Relaxed structures from a DFT study of an O vacancy near the interface of orthorhombic Hf0.5Zr0.5O2(100) on amorphous SiO2

They can include metastable forms and reference structures, such as a clean host or a free molecule. Learned potentials proposed many of the starting structures, and made any amorphous part.

A periodic cell (Hf50O347Si74Zr50, charge +1, net moment 1 μB), relaxed in HSE06:
521
Lattice="11.3553 11.343 0 -11.2586 11.343 0 0 0 25.8547" pbc="T T T"
O -1.615 7.986 0.021
O -2.617 17.247 0.003
O -1.57 19.331 0.03
O -0.102 10.256 0.059
O -0.054 21.604 0.054
O 2.883 6.005 0.179
O 4.964 7.648 0.24
O -6.352 7.65 0.239
O -4.513 12.415 0.186
O 6.795 12.411 0.184
O 2.929 17.345 0.167
O 0.345 6.781 0.327
O -4.037 8.847 0.261
O 7.272 8.849 0.274
O -1.944 13.235 0.293
O 9.362 13.235 0.286
O 0.39 18.124 0.331
O -8.851 10.925 0.38
O 2.457 10.924 0.381
O -6.338 15.496 0.429
O 4.946 15.477 0.417
Hf 1.09 4.968 0.948
Hf 1.143 16.315 0.947
Zr -2.192 4.126 0.957
Zr -8.837 13.179 0.959
Zr 2.465 13.18 0.957
Zr -2.14 15.468 0.962
Hf -7.746 9.293 1.055
Hf 3.568 9.299 1.057
Zr -0.013 8.594 1.205
Zr 0.042 19.942 1.203
Zr 4.648 5.856 1.315
Zr -4.469 10.691 1.282
Zr 6.836 10.696 1.289
Zr 4.698 17.186 1.301
Hf -3.077 7.399 1.407
Hf -0.795 11.947 1.442
Hf 10.518 11.956 1.437
Hf -5.336 14.132 1.376
Hf 5.964 14.128 1.371
Hf -3.024 18.751 1.427
O -0.396 3.712 1.849
O -2.514 10.75 1.757
O 8.797 10.754 1.761
O -7.011 12.976 1.798
O 4.292 12.959 1.792
O -4.715 6.207 1.877
O 1.866 8.466 1.893
O -0.348 15.064 1.854
O -4.686 17.596 1.948
O 1.911 19.804 1.895
O 2.022 3.417 2.449
O -5.979 10.101 2.415
O 5.324 10.095 2.416
O -3.567 14.686 2.449
O 7.739 14.674 2.439
O 2.066 14.759 2.444
O 0.935 1.104 2.463
O 0.979 12.442 2.466
O -2.417 5.615 2.593
O -1.398 7.933 2.566
O -2.376 16.965 2.608
O -1.343 19.285 2.574
O 3.222 5.596 2.689
O -7.146 7.932 2.664
O 4.171 7.915 2.664
O -0.277 10.235 2.696
O 3.263 16.941 2.669
O -0.217 21.586 2.688
O -4.776 12.377 2.756
O 6.526 12.371 2.754
O 0.713 6.157 2.941
O 0.761 17.496 2.944
O -3.815 8.696 2.965
O 7.498 8.711 2.98
O 3.017 10.75 3.039
O -8.285 10.762 3.033
O -5.954 15.402 3.027
O 5.343 15.392 3.011
O -1.511 1.632 3.111
O -1.464 12.98 3.11
Zr 0.259 2.858 3.621
Zr 2.416 7.347 3.602
Zr -6.658 11.859 3.62
Zr 4.639 11.862 3.618
Zr 0.308 14.198 3.62
Zr 2.483 18.68 3.62
Zr -4.249 5.124 3.657
Zr -2.038 9.699 3.728
Zr 9.279 9.728 3.713
Zr -4.196 16.468 3.672
Hf 3.435 4.073 4.025
Hf -0.998 6.305 4.02
Hf -5.65 8.601 3.967
Hf 5.658 8.603 3.973
Hf -10.041 10.899 3.984
Hf 1.256 10.89 3.985
Hf -3.304 13.161 4.029
Hf 8.001 13.166 4.025
Hf 3.478 15.432 4.024
Hf -0.934 17.645 4.016
O -0.952 4.252 4.531
O -5.467 6.546 4.48
O 1.253 8.803 4.508
O -3.189 11.116 4.539
O 8.111 11.116 4.539
O -7.734 13.343 4.479
O 3.558 13.345 4.47
O -0.916 15.599 4.531
O 1.321 20.155 4.507
O 5.881 6.551 4.617
O 0.523 1.297 5.032
O 5.077 10.347 5.03
O -6.229 10.355 5.034
O 0.565 12.634 5.032
O 2.766 5.832 5.141
O -1.723 8.1 5.059
O -3.952 14.914 5.074
O 7.353 14.912 5.064
O 2.808 17.172 5.126
O -1.673 19.463 5.058
O 1.696 3.561 5.24
O -2.826 5.832 5.223
O 3.924 8.097 5.233
O 1.726 14.907 5.237
O -2.784 17.187 5.25
O -7.346 8.09 5.268
O -0.583 10.383 5.276
O 6.245 12.646 5.343
O -0.526 21.736 5.269
O -5.047 12.647 5.355
O 0.195 6.539 5.718
O -4.324 8.836 5.667
O 6.969 8.834 5.68
O -8.819 11.103 5.718
O 2.484 11.103 5.714
O -6.557 15.634 5.724
O 4.739 15.618 5.715
O 0.245 17.899 5.715
O -2.07 13.39 5.76
O 9.227 13.379 5.757
Zr -2.202 4.09 6.301
Zr 4.487 6.366 6.252
Zr 0.082 8.635 6.27
Zr -4.441 10.895 6.293
Zr 6.86 10.906 6.291
Zr -8.944 13.148 6.294
Zr 2.359 13.157 6.284
Zr -2.157 15.428 6.301
Zr 4.629 17.698 6.286
Zr 0.162 19.997 6.267
Hf -3.181 7.434 6.593
Hf -7.642 9.693 6.616
Hf 3.653 9.696 6.605
Hf -0.886 11.98 6.612
Hf 10.419 11.986 6.612
Hf -3.045 18.839 6.551
Hf 1.343 5.133 6.671
Hf -5.396 14.235 6.674
Hf 5.905 14.233 6.666
Hf 1.415 16.499 6.664
O -4.876 6.253 7.114
O 1.941 8.567 7.13
O 1.986 19.93 7.14
O -0.366 3.993 7.18
O 8.684 10.84 7.175
O -2.623 10.859 7.187
O -7.121 13.119 7.204
O 4.18 13.104 7.195
O -0.345 15.399 7.199
O 0.828 1.144 7.597
O -1.408 7.967 7.641
O 0.878 12.494 7.594
O -1.329 19.306 7.63
O 3.132 5.661 7.696
O 5.408 10.244 7.652
O -5.892 10.253 7.657
O -3.621 14.792 7.739
O 7.675 14.789 7.721
O 3.195 17.022 7.694
O -2.531 5.701 7.843
O 4.312 7.955 7.807
O -0.262 10.227 7.824
O -2.643 17.129 7.841
O -0.221 21.575 7.828
O 1.98 3.401 7.948
O -7.028 7.998 7.869
O 2.024 14.76 7.933
O -4.734 12.524 7.995
O 6.57 12.513 7.98
O 0.76 6.289 8.343
O -3.778 8.589 8.319
O 7.532 8.566 8.281
O 0.806 17.636 8.345
O -1.532 1.768 8.419
O -8.23 10.847 8.37
O 3.076 10.823 8.365
O -1.475 13.114 8.42
O -6.009 15.338 8.413
O 5.294 15.322 8.417
Zr -4.363 5.232 8.914
Zr 2.509 7.445 8.869
Zr -2.071 9.743 8.883
Zr 9.228 9.754 8.887
Zr 2.559 18.79 8.887
Zr 0.174 2.887 8.959
Zr -6.507 11.993 8.972
Zr 4.795 11.994 8.965
Zr 0.231 14.238 8.955
Zr -4.315 16.506 9.002
Hf -10.078 10.834 9.148
Hf 1.228 10.835 9.149
Hf -1.095 6.429 9.184
Hf -1.06 17.757 9.173
Hf -5.593 8.718 9.29
Hf 5.724 8.723 9.258
Hf 3.476 15.394 9.348
Hf 3.417 4.04 9.353
Hf -3.306 13.256 9.362
Hf 7.983 13.284 9.352
O 5.73 6.618 9.594
O 1.223 8.779 9.646
O -5.594 6.626 9.684
O 1.274 20.13 9.653
O -0.982 4.368 9.831
O -0.966 15.705 9.813
O -2.988 11.285 9.977
O 8.305 11.291 9.959
O -7.706 13.328 10.008
O 3.585 13.326 9.987
O 0.643 1.223 10.109
O 0.694 12.573 10.102
O 2.736 5.836 10.246
O -1.695 8.169 10.23
O -6.13 10.48 10.247
O 5.175 10.476 10.238
O -1.65 19.498 10.208
O 2.787 17.184 10.255
O -2.885 5.985 10.401
O -0.577 10.388 10.363
O -3.941 15.042 10.431
O 7.358 15.063 10.411
O -2.828 17.308 10.426
O -0.542 21.728 10.361
O -7.406 8.213 10.544
O 3.914 8.203 10.491
O 1.62 3.552 10.632
O -5.05 12.803 10.647
O 6.248 12.809 10.626
O 1.652 14.903 10.621
O -4.274 8.974 10.939
O 7.047 8.974 10.898
O 0.016 6.569 11.01
O -6.561 15.68 11.027
O 4.715 15.663 11.042
O 0.053 17.902 10.995
O -2.137 2.225 11.137
O -9.029 10.86 11.12
O 2.278 10.864 11.109
O -2.082 13.565 11.152
Zr 4.448 6.422 11.423
Zr 0.138 8.675 11.444
Zr 4.514 17.762 11.445
Zr 0.18 20.015 11.438
Zr -2.261 4.292 11.498
Zr -9.078 12.901 11.523
Zr 2.231 12.909 11.512
Zr -2.197 15.627 11.523
Zr -4.565 10.971 11.696
Zr 6.744 10.979 11.674
Hf -1.264 11.76 11.674
Hf 10.043 11.768 11.666
Hf -3.066 7.574 11.834
Hf -3.016 18.92 11.821
Hf 1.233 5.277 11.853
Hf 1.29 16.629 11.85
O 6.381 6.424 12.109
Hf -5.356 14.394 12.127
Hf 5.959 14.408 12.111
O -4.916 6.402 12.15
O 1.842 8.253 12.26
Hf -7.954 9.51 12.316
Hf 3.36 9.527 12.307
O 1.867 19.588 12.275
O -0.439 4.007 12.519
O -0.382 15.347 12.518
O 0.275 1.499 12.605
O -2.848 11.139 12.596
O 8.459 11.136 12.579
O 0.33 12.84 12.601
O 3.021 5.832 12.817
O 3.062 17.177 12.83
O -1.408 8.201 12.876
O -0.336 10.341 12.943
O -1.366 19.545 12.869
O -0.292 21.685 12.938
O -2.523 5.825 12.988
O 3.524 12.349 12.956
O -7.793 12.353 12.975
O -2.486 17.172 12.996
O 4.615 7.779 13.137
O -6.146 10.411 13.085
O 5.175 10.415 13.075
O 6.137 12.629 13.128
O -6.683 7.764 13.172
O -5.18 12.624 13.152
O -3.812 15.182 13.228
O 7.505 15.179 13.224
O 1.89 3.292 13.277
O 1.949 14.632 13.268
Si 0.279 2.883 13.417
Si 0.34 14.222 13.416
Si 6.104 7.279 13.531
O -4.013 8.314 13.519
O 7.285 8.325 13.494
Si -5.193 7.265 13.564
O -6.737 14.778 13.561
O 4.584 14.777 13.568
O 0.818 5.873 13.765
Si -6.475 11.862 13.793
Si 4.845 11.87 13.777
O 0.857 17.208 13.766
Si -0.966 9.289 14.021
Si -0.924 20.634 14.016
Si -3.49 5.18 14.145
Si -3.46 16.531 14.146
O -8.605 9.868 14.171
O 2.709 9.88 14.159
Si 2.294 6.145 14.312
Si 2.33 17.481 14.321
Si 3.161 3.523 14.387
Si 3.219 14.865 14.384
O -4.814 6.051 14.607
O -4.791 17.405 14.575
O 0.319 8.729 14.805
O 0.354 20.073 14.809
O -0.276 2.68 14.868
O -0.219 14.021 14.866
O -2.093 9.602 15.134
O 9.202 9.6 15.126
O 2.904 4.909 15.164
O 2.554 7.465 15.176
Si 1.884 8.946 15.171
O 2.945 16.244 15.168
O 2.582 18.798 15.192
Si 1.919 20.282 15.18
O -6.512 12.019 15.416
O 4.809 12.025 15.401
O -2.616 5.003 15.486
O -8.397 13.713 15.482
O 2.916 13.706 15.473
O -2.602 16.356 15.494
O -10.907 11.642 15.989
O 0.405 11.641 15.991
Si -0.254 1.771 16.204
Si -0.203 13.114 16.203
Si -7.163 13.18 16.377
Si 4.152 13.177 16.368
O -1.788 7.359 16.458
O -6.203 14.493 16.54
O 5.107 14.493 16.536
O -1.747 18.703 16.457
Si -2.085 8.948 16.634
O -1.756 12.926 16.599
O 9.55 12.927 16.603
Si -2.047 20.292 16.628
Si -1.905 5.775 16.734
O 1.796 9.562 16.683
Si -1.867 17.12 16.734
O 1.829 20.901 16.692
O -0.476 16.351 17.046
O -0.513 5.016 17.061
Si 0.559 10.495 17.151
Si 0.594 21.84 17.152
O 0.534 2.64 17.312
O 0.582 13.984 17.314
O -3.772 14.407 17.331
O 7.536 14.409 17.337
O -3.506 9.155 17.436
O 7.789 9.152 17.429
O -0.84 9.679 17.389
O -0.808 21.029 17.387
Si -5.229 14.92 17.758
Si 6.077 14.922 17.757
O -7.594 12.745 17.88
O 3.721 12.738 17.871
Si -2.567 13.506 17.865
Si 8.742 13.509 17.87
Si -0.232 3.814 18.125
O -2.691 5.572 18.112
Si -0.191 15.158 18.12
O -2.638 16.916 18.121
O -5.171 16.495 18.153
O 6.131 16.497 18.15
O -10.453 11.324 18.51
O 0.872 11.316 18.512
O -1.577 3.096 18.708
O -3.172 12.276 18.699
O 8.141 12.276 18.703
O -1.533 14.436 18.704
Si -4.227 8.916 18.9
Si 7.08 8.916 18.899
Si -3.986 5.809 19.008
Si -3.936 17.152 19.013
O -5.713 14.09 19.053
O 5.592 14.09 19.051
O -5.841 9.06 19.19
O 5.468 9.063 19.194
O 0.653 4.326 19.346
O -4.003 7.38 19.295
O 7.302 7.38 19.295
Si -7.017 13.19 19.348
Si 4.288 13.188 19.342
O 0.688 15.679 19.34
O 1.277 6.887 19.697
O 1.321 18.236 19.698
O 7.802 9.949 19.909
O -3.516 9.954 19.915
Si 0.321 10.93 19.982
Si -2.803 11.395 19.996
Si 8.504 11.394 20
Si 0.368 22.28 19.986
O 0.566 9.356 20.075
O -1.232 11.222 20.098
O 10.076 11.233 20.124
O -6.563 11.875 20.141
O 4.74 11.876 20.141
O 0.612 20.706 20.072
O -3.86 5.062 20.426
Si 1.16 5.425 20.38
O -8.22 8.707 20.418
O 3.092 8.704 20.415
O -7.971 13.999 20.395
O 3.33 13.999 20.384
O -3.806 16.405 20.431
Si 1.197 16.773 20.379
Si 1.557 8.219 20.577
Si -6.615 8.789 20.612
Si 4.695 8.79 20.616
Si 1.599 19.567 20.578
O 2.63 5.086 20.921
O 2.664 16.425 20.92
O -10.255 11.76 21.149
O 1.036 11.756 21.153
O -6.184 15.69 21.235
O 5.113 15.692 21.229
O -3.254 12.215 21.287
O 8.032 12.208 21.287
Si 3.561 3.896 21.435
O -6.107 7.446 21.363
O 5.205 7.449 21.37
Si 3.6 15.236 21.428
O 0.194 5.514 21.682
O -6.251 9.935 21.701
O 5.054 9.938 21.704
Si -6.572 11.504 21.72
Si 4.727 11.506 21.72
Si -4.678 15.952 21.707
Si 6.619 15.952 21.701
O 0.228 16.865 21.679
O 1.08 7.932 22.102
O 1.114 19.281 22.102
O -4.032 14.592 22.266
O 7.265 14.592 22.26
O -7.989 11.769 22.39
O 3.306 11.766 22.384
Si -4.013 12.997 22.438
Si 7.281 12.998 22.438
O -5.502 12.389 22.544
O 5.79 12.395 22.549
Si -9.563 11.981 22.573
Si 1.733 11.978 22.574
O -4.811 5.761 22.84
Si 0.465 6.619 22.842
O -4.753 17.106 22.845
Si 0.5 17.967 22.841
Si -5.836 7.016 22.901
Si 5.479 7.017 22.907
O 3.348 3.659 23.03
O 3.387 14.997 23.023
O 1.384 2.11 23.172
O 1.42 13.45 23.171
O 4.107 6.676 23.675
O -0.892 6.77 23.698
O -10.068 10.906 23.688
O 1.234 10.903 23.691
O 4.145 18.022 23.667
O -0.855 18.115 23.704
O -5.126 8.21 23.761
O 6.19 8.212 23.766
O -3.174 12.744 23.804
O 8.125 12.746 23.8
O 1.627 6.218 23.876
O 1.664 17.564 23.871
Si 2.495 2.839 24.139
Si 2.534 14.181 24.135
Si 2.843 6.939 24.681
Si 2.883 18.284 24.674
O -7.952 13.083 24.984
O 3.344 13.081 24.98
O 2.685 8.467 25.181
O 2.722 19.81 25.178
Si -1.109 6.445 25.284
Si -5.416 8.674 25.261
Si 5.898 8.675 25.265
Si -10.159 11.095 25.271
Si 1.146 11.092 25.275
Si -3.324 13.251 25.301
Si 7.98 13.251 25.298
Si -1.068 17.792 25.292
O 1.865 3.575 25.499
O -0.623 4.799 25.54
O 1.904 14.918 25.494
O -0.583 16.146 25.542
O -6.086 10.099 25.648
O 5.226 10.099 25.651
O -3.809 14.751 25.668
O 7.492 14.75 25.664
O 0.597 1.217 25.795
O -2.656 5.9 25.836
O 0.642 12.556 25.8
